Relaxed structures from a DFT study of gaseous PtCl(CO)2; name: dicarbonylchloroplatinum

They can include metastable forms and fragments. An ion may have rearranged or come apart. Learned potentials proposed many of the starting structures.

The neutral form of PtCl(CO)2 (2 C, 1 Cl, 2 O and 1 Pt atoms, doublet), relaxed in ωB97X-D3(BJ):
6
pbc="F F F"
Pt 0.417 0.403 -0.524
Cl 0.28 1.556 -2.475
C 1.299 -0.333 0.992
O 1.77 -0.794 1.914
C -1.382 -0.213 -0.118
O -2.384 -0.618 0.211

The cation of PtCl(CO)2 (2 C, 1 Cl, 2 O and 1 Pt atoms, charge +1, singlet), relaxed in ωB97X-D3(BJ):
6
pbc="F F F"
Pt 0.501 0.409 -0.572
Cl 0.019 1.428 -2.445
C 1.257 -0.417 1.046
O 1.697 -0.883 1.961
C -1.214 -0.117 -0.119
O -2.261 -0.421 0.13

The anion of PtCl(CO)2 (2 C, 1 Cl, 2 O and 1 Pt atoms, charge -1, singlet), relaxed in ωB97X-D3(BJ):
6
pbc="F F F"
Pt 0.034 0.315 -0.186
Cl 0.272 2.424 -1.428
C 1.587 -0.351 0.622
O 2.439 -0.897 1.177
C -1.676 -0.446 -0.152
O -2.656 -1.045 -0.033
